Relaxed surfaces of ScRuSi (P-62m)

Miller indices refer to the conventional cell with roughly a = 6.8 Å, c = 3.4 Å. A slab's termination, or an adsorbate's site, needn't be the most stable one. Unless it was free, the lattice is the bulk crystal's, which may come from another functional.

A (11-21) slab with N added as an adsorbate (NRu9Sc9Si9), relaxed in RPBE with the first 15 atoms held:
28
Lattice="7.7421 0 0 -1.6078 7.5733 0 0 0 20.9904" pbc="T T F"
Si 3.038 0.615 6.252
Si -0.03 3.1 6.252
Sc 5.08 2.389 6.455
Sc 1.282 5.466 6.455
Sc 0.305 0.377 6.762
Ru 6.173 5.025 7.076
Ru 3.633 7.082 7.076
Si 3.771 4.655 7.312
Ru 2.23 2.753 7.394
Si 6.134 1.201 8.636
Si -0.099 6.25 8.636
Sc 3.515 0.501 8.876
Sc -0.24 3.542 8.876
Ru 4.585 3.257 9.249
Ru 2.234 5.161 9.249
Sc 4.957 6.149 9.451
Ru 0.644 0.881 9.734
Si 2.295 2.752 9.745
Sc 6.009 1.687 11.349
Si 6.209 4.411 11.29
Ru 0.8 3.436 11.411
Sc 0.277 6.401 11.361
Ru 3.093 1.303 11.456
Si 2.967 6.807 11.564
N 1.972 5.265 11.683
Sc 3.615 4.067 11.895
Ru 5.367 6.779 11.995
Si 0.797 1.182 12.254

A (11-21) slab with N added as an adsorbate (NRu9Sc9Si9), relaxed in RPBE with the first 14 atoms held:
28
Lattice="7.7421 0 0 -1.6078 7.5733 0 0 0 20.9904" pbc="T T F"
Si 0.837 1.034 6.12
Ru 5.434 6.709 6.468
Sc 3.425 4.228 6.677
Ru 3.086 1.326 6.973
Ru 0.656 3.294 6.973
Sc 6.074 1.659 7.143
Sc 0.362 6.287 7.143
Si 6.116 4.398 7.186
Si 3.032 6.896 7.186
Ru 0.725 0.895 8.643
Si 2.263 2.794 8.636
Sc 5.023 6.202 9.116
Ru 4.585 3.257 9.242
Ru 2.234 5.161 9.242
Sc 3.615 0.521 9.501
Sc -0.236 3.659 9.552
Si 6.22 1.246 9.886
Si -0.081 6.429 9.981
Ru 2.183 2.753 11.061
Si 3.793 4.595 11.18
Ru 3.643 7.051 11.34
Ru 6.197 5.045 11.413
Sc 0.227 0.443 11.979
Si 3.002 0.652 12.121
Sc 1.342 5.553 12.055
Sc 5.195 2.346 12.218
Si 0.083 3.205 12.29
N 6.983 1.903 13.071
